Relaxed surfaces of Ti11O14 (C2/m)

Miller indices refer to the conventional cell with roughly a = 5.1 Å, b = 20.8 Å, c = 5.1 Å, beta = 109.0°. A slab's termination, or an adsorbate's site, needn't be the most stable one. Unless it was free, the lattice is the bulk crystal's, which may come from another functional.

A (10-1) slab (56 O and 44 Ti atoms), relaxed in RPBE with the first 50 atoms held:
100
Lattice="5.9518 0 0 0 20.9081 0 0 0 21.0379" pbc="T T F"
O 1.513 7.484 9.436
O 1.513 13.424 9.436
Ti 2.939 0 9.476
O 1.47 1.462 9.479
O 4.409 1.462 9.473
Ti 5.915 2.818 9.476
O 1.373 4.47 9.488
O 4.506 4.47 9.464
Ti 2.939 5.899 9.476
Ti 5.915 6.103 9.476
O 4.365 7.484 9.516
Ti 5.915 8.902 9.476
Ti 2.939 8.991 9.476
O 1.42 10.454 9.497
O 4.458 10.454 9.455
Ti 2.939 11.917 9.476
Ti 5.915 12.006 9.476
O 4.365 13.424 9.516
Ti 5.915 14.805 9.476
Ti 2.939 15.01 9.476
O 1.373 16.438 9.488
O 4.506 16.438 9.464
Ti 5.915 18.09 9.476
O 1.47 19.446 9.479
O 4.409 19.446 9.473
O 5.928 0 11.541
O 2.982 2.97 11.522
O 0.023 5.984 11.55
O 0.023 14.924 11.55
O 2.982 17.938 11.522
O 2.89 0 11.582
Ti 4.409 1.463 11.562
Ti 1.433 1.552 11.562
O 5.835 2.97 11.602
Ti 1.433 4.351 11.562
Ti 4.409 4.555 11.562
O 2.842 5.984 11.574
Ti 1.433 7.636 11.562
O 2.939 8.992 11.565
O 5.878 8.992 11.559
Ti 4.409 10.454 11.562
O 2.939 11.916 11.565
O 5.878 11.916 11.559
Ti 1.433 13.272 11.562
O 2.842 14.924 11.574
Ti 4.409 16.353 11.562
Ti 1.433 16.557 11.562
O 5.835 17.938 11.602
Ti 1.433 19.356 11.562
Ti 4.409 19.445 11.562
O 5.907 2.927 6.599
O 5.907 17.982 6.599
O 2.92 2.888 7.144
O 2.92 18.02 7.144
O 5.925 0 7.154
O 2.935 0 7.383
O 5.77 5.833 7.36
O 0.07 9.017 7.381
O 3.004 8.988 7.43
O 0.07 11.891 7.381
O 3.004 11.92 7.43
O 5.77 15.075 7.36
Ti 1.332 1.584 7.502
Ti 4.533 1.56 7.502
Ti 4.492 4.244 7.489
Ti 1.303 4.331 7.489
O 2.962 5.651 7.499
Ti 4.576 7.804 7.485
Ti 1.524 10.454 7.492
Ti 4.576 13.104 7.485
O 2.962 15.257 7.499
Ti 1.303 16.577 7.489
Ti 4.492 16.664 7.489
Ti 1.332 19.324 7.502
Ti 4.533 19.348 7.502
Ti 5.823 0 13.546
O 4.386 4.803 13.539
Ti 0.093 6.123 13.549
Ti 2.855 6.21 13.549
Ti 0.064 8.87 13.536
Ti 2.815 8.894 13.536
Ti 0.064 12.038 13.536
Ti 2.815 12.015 13.536
Ti 2.855 14.698 13.549
Ti 0.093 14.785 13.549
O 4.386 16.105 13.539
O 4.344 1.466 13.608
Ti 2.772 2.65 13.553
Ti 2.772 18.258 13.553
O 4.344 19.442 13.608
O 1.326 1.437 13.657
O 1.578 4.621 13.678
O 4.413 10.454 13.654
O 1.578 16.287 13.678
O 1.326 19.471 13.657
O 4.428 7.566 13.894
O 1.422 10.454 13.884
O 4.428 13.342 13.894
O 1.441 7.527 14.439
O 1.441 13.381 14.439

A (10-1) slab (56 O and 44 Ti atoms), relaxed in RPBE with the first 50 atoms held:
100
Lattice="5.9518 0 0 0 20.9081 0 0 0 21.0379" pbc="T T F"
O 5.907 2.927 5.349
O 5.907 17.982 5.349
O 5.925 0 5.904
O 2.92 2.888 5.894
O 2.92 18.02 5.894
O 2.935 0 6.133
O 5.77 5.833 6.11
O 0.07 9.017 6.131
O 0.07 11.891 6.131
O 5.77 15.075 6.11
Ti 4.492 4.244 6.239
Ti 1.303 4.331 6.239
O 2.962 5.651 6.249
Ti 4.576 7.804 6.235
O 3.004 8.988 6.18
Ti 1.524 10.454 6.242
O 3.004 11.92 6.18
Ti 4.576 13.104 6.235
O 2.962 15.257 6.249
Ti 1.303 16.577 6.239
Ti 4.492 16.664 6.239
Ti 1.332 1.584 6.252
Ti 4.533 1.56 6.252
Ti 1.332 19.324 6.252
Ti 4.533 19.348 6.252
Ti 2.939 0 8.226
O 1.47 1.462 8.229
O 4.409 1.462 8.223
Ti 5.915 2.818 8.226
O 1.373 4.47 8.238
O 4.506 4.47 8.214
Ti 2.939 5.899 8.226
Ti 5.915 6.103 8.226
O 1.513 7.484 8.186
Ti 5.915 8.902 8.226
Ti 2.939 8.991 8.226
O 1.42 10.454 8.247
O 4.458 10.454 8.205
Ti 2.939 11.917 8.226
Ti 5.915 12.006 8.226
O 1.513 13.424 8.186
Ti 5.915 14.805 8.226
Ti 2.939 15.01 8.226
O 1.373 16.438 8.238
O 4.506 16.438 8.214
Ti 5.915 18.09 8.226
O 1.47 19.446 8.229
O 4.409 19.446 8.223
O 4.365 7.484 8.266
O 4.365 13.424 8.266
O 2.911 0 10.319
O 2.971 2.899 10.282
O 5.895 2.996 10.345
O 0.018 5.915 10.33
O 2.964 6.076 10.343
O 2.964 14.832 10.343
O 0.018 14.993 10.33
O 5.895 17.912 10.345
O 2.971 18.009 10.282
O 5.925 0 10.412
Ti 1.595 4.416 10.4
Ti 4.292 4.459 10.425
Ti 1.456 7.556 10.397
O 2.938 9.007 10.355
O 5.891 8.984 10.356
Ti 4.415 10.454 10.367
O 2.938 11.901 10.355
O 5.891 11.924 10.356
Ti 1.456 13.352 10.397
Ti 4.292 16.45 10.425
Ti 1.595 16.493 10.4
Ti 1.436 1.524 10.521
Ti 4.423 1.478 10.514
Ti 1.436 19.384 10.521
Ti 4.423 19.431 10.514
Ti 0.114 6.128 12.344
Ti 2.881 6.206 12.338
Ti 0.083 8.863 12.316
Ti 2.834 8.905 12.318
Ti 0.083 12.045 12.316
Ti 2.834 12.004 12.318
Ti 2.881 14.702 12.338
Ti 0.114 14.78 12.344
Ti 5.857 0 12.423
Ti 2.838 2.734 12.384
O 4.383 4.747 12.365
O 4.425 10.454 12.445
O 4.383 16.161 12.365
Ti 2.838 18.174 12.384
O 1.382 1.466 12.53
O 4.392 1.48 12.498
O 1.578 4.644 12.513
O 1.578 16.264 12.513
O 1.382 19.442 12.53
O 4.392 19.428 12.498
O 4.461 7.555 12.687
O 1.439 10.454 12.67
O 4.461 13.353 12.687
O 1.469 7.53 13.217
O 1.469 13.378 13.217

A (10-1) slab with H added as an adsorbate (1 H, 56 O and 44 Ti atoms), relaxed in RPBE with the first 50 atoms held:
101
Lattice="5.9518 0 0 0 20.9081 0 0 0 21.0379" pbc="T T F"
O 5.907 2.927 5.349
O 5.907 17.982 5.349
O 5.925 0 5.904
O 2.92 2.888 5.894
O 2.92 18.02 5.894
O 2.935 0 6.133
O 5.77 5.833 6.11
O 0.07 9.017 6.131
O 0.07 11.891 6.131
O 5.77 15.075 6.11
Ti 4.492 4.244 6.239
Ti 1.303 4.331 6.239
O 2.962 5.651 6.249
Ti 4.576 7.804 6.235
O 3.004 8.988 6.18
Ti 1.524 10.454 6.242
O 3.004 11.92 6.18
Ti 4.576 13.104 6.235
O 2.962 15.257 6.249
Ti 1.303 16.577 6.239
Ti 4.492 16.664 6.239
Ti 1.332 1.584 6.252
Ti 4.533 1.56 6.252
Ti 1.332 19.324 6.252
Ti 4.533 19.348 6.252
Ti 2.939 0 8.226
O 1.47 1.462 8.229
O 4.409 1.462 8.223
Ti 5.915 2.818 8.226
O 1.373 4.47 8.238
O 4.506 4.47 8.214
Ti 2.939 5.899 8.226
Ti 5.915 6.103 8.226
O 1.513 7.484 8.186
Ti 5.915 8.902 8.226
Ti 2.939 8.991 8.226
O 1.42 10.454 8.247
O 4.458 10.454 8.205
Ti 2.939 11.917 8.226
Ti 5.915 12.006 8.226
O 1.513 13.424 8.186
Ti 5.915 14.805 8.226
Ti 2.939 15.01 8.226
O 1.373 16.438 8.238
O 4.506 16.438 8.214
Ti 5.915 18.09 8.226
O 1.47 19.446 8.229
O 4.409 19.446 8.223
O 4.365 7.484 8.266
O 4.365 13.424 8.266
O 2.992 18.014 10.216
O 2.928 0.009 10.325
O 0.028 5.961 10.317
O 2.996 6.163 10.32
O 2.94 9.043 10.346
O 5.89 9.016 10.341
O 0.015 15.003 10.338
O 5.894 17.902 10.328
O 5.944 20.759 10.299
O 5.906 2.998 10.372
Ti 1.636 4.496 10.365
Ti 4.275 4.507 10.446
Ti 1.46 7.594 10.377
Ti 4.416 10.47 10.366
O 2.934 11.92 10.355
O 5.884 11.941 10.359
Ti 1.448 13.362 10.395
O 2.925 14.877 10.359
Ti 1.565 16.535 10.432
Ti 4.285 16.46 10.438
Ti 1.297 1.417 10.527
Ti 4.557 1.401 10.534
Ti 1.487 19.329 10.514
Ti 4.421 19.432 10.507
O 2.947 2.904 10.711
O 4.416 4.893 12.322
Ti 0.081 6.23 12.319
Ti 2.877 6.247 12.309
Ti 0.068 8.932 12.301
Ti 2.832 8.964 12.314
Ti 2.827 12.027 12.317
Ti 0.077 12.073 12.324
Ti 2.887 17.922 12.327
O 1.497 4.829 12.421
O 4.424 10.493 12.446
Ti 2.86 14.681 12.367
Ti 0.099 14.792 12.354
O 4.353 16.173 12.416
O 1.435 19.33 12.441
O 4.419 19.317 12.408
Ti 5.897 20.835 12.381
O 1.551 16.248 12.54
O 1.425 1.323 12.595
O 4.429 1.312 12.605
Ti 2.927 2.383 12.716
O 4.446 7.642 12.697
O 1.433 10.495 12.669
O 4.446 13.365 12.691
O 1.465 7.605 13.176
O 1.452 13.385 13.244
H 2.975 3.044 14.337

A (10-1) slab (56 O and 44 Ti atoms), relaxed in RPBE with the first 50 atoms held:
100
Lattice="5.9518 0 0 0 20.9081 0 0 0 21.0379" pbc="T T F"
O 5.907 2.927 5.349
O 5.907 17.982 5.349
O 5.925 0 5.904
O 2.92 2.888 5.894
O 2.92 18.02 5.894
O 2.935 0 6.133
O 5.77 5.833 6.11
O 0.07 9.017 6.131
O 0.07 11.891 6.131
O 5.77 15.075 6.11
Ti 4.492 4.244 6.239
Ti 1.303 4.331 6.239
O 2.962 5.651 6.249
Ti 4.576 7.804 6.235
O 3.004 8.988 6.18
Ti 1.524 10.454 6.242
O 3.004 11.92 6.18
Ti 4.576 13.104 6.235
O 2.962 15.257 6.249
Ti 1.303 16.577 6.239
Ti 4.492 16.664 6.239
Ti 1.332 1.584 6.252
Ti 4.533 1.56 6.252
Ti 1.332 19.324 6.252
Ti 4.533 19.348 6.252
Ti 2.939 0 8.226
O 1.47 1.462 8.229
O 4.409 1.462 8.223
Ti 5.915 2.818 8.226
O 1.373 4.47 8.238
O 4.506 4.47 8.214
Ti 2.939 5.899 8.226
Ti 5.915 6.103 8.226
O 1.513 7.484 8.186
Ti 5.915 8.902 8.226
Ti 2.939 8.991 8.226
O 1.42 10.454 8.247
O 4.458 10.454 8.205
Ti 2.939 11.917 8.226
Ti 5.915 12.006 8.226
O 1.513 13.424 8.186
Ti 5.915 14.805 8.226
Ti 2.939 15.01 8.226
O 1.373 16.438 8.238
O 4.506 16.438 8.214
Ti 5.915 18.09 8.226
O 1.47 19.446 8.229
O 4.409 19.446 8.223
O 4.365 7.484 8.266
O 4.365 13.424 8.266
O 2.984 18.011 10.24
O 2.916 0.008 10.318
O 2.952 2.888 10.342
O 5.9 3.014 10.342
O 0.011 5.929 10.324
O 2.996 6.121 10.33
O 0.023 15.008 10.337
O 5.893 17.921 10.348
Ti 1.618 4.469 10.373
Ti 4.277 4.478 10.408
Ti 1.46 7.557 10.392
O 2.937 9.014 10.353
O 5.894 8.986 10.354
Ti 4.415 10.448 10.367
O 2.939 11.907 10.355
O 5.89 11.927 10.358
Ti 1.454 13.356 10.4
O 2.938 14.872 10.353
Ti 1.577 16.536 10.426
Ti 4.295 16.473 10.447
O 5.925 20.842 10.409
Ti 1.377 1.494 10.526
Ti 4.471 1.472 10.524
Ti 1.472 19.357 10.537
Ti 4.404 19.423 10.533
Ti 0.12 6.129 12.334
Ti 2.895 6.198 12.323
Ti 0.085 8.865 12.314
Ti 2.84 8.91 12.318
Ti 0.082 12.047 12.318
Ti 2.83 12.008 12.316
Ti 5.857 0.104 12.428
Ti 2.85 2.729 12.407
O 4.384 4.745 12.356
O 4.427 10.456 12.445
Ti 2.869 14.69 12.354
Ti 0.108 14.779 12.353
O 4.376 16.161 12.383
Ti 2.837 18.114 12.366
O 4.387 1.505 12.543
O 1.586 4.643 12.502
O 1.565 16.256 12.529
O 1.396 19.44 12.497
O 4.395 19.429 12.46
O 1.387 1.492 12.561
O 4.468 7.558 12.691
O 1.439 10.457 12.669
O 4.455 13.354 12.688
O 1.48 7.528 13.2
O 1.46 13.375 13.232
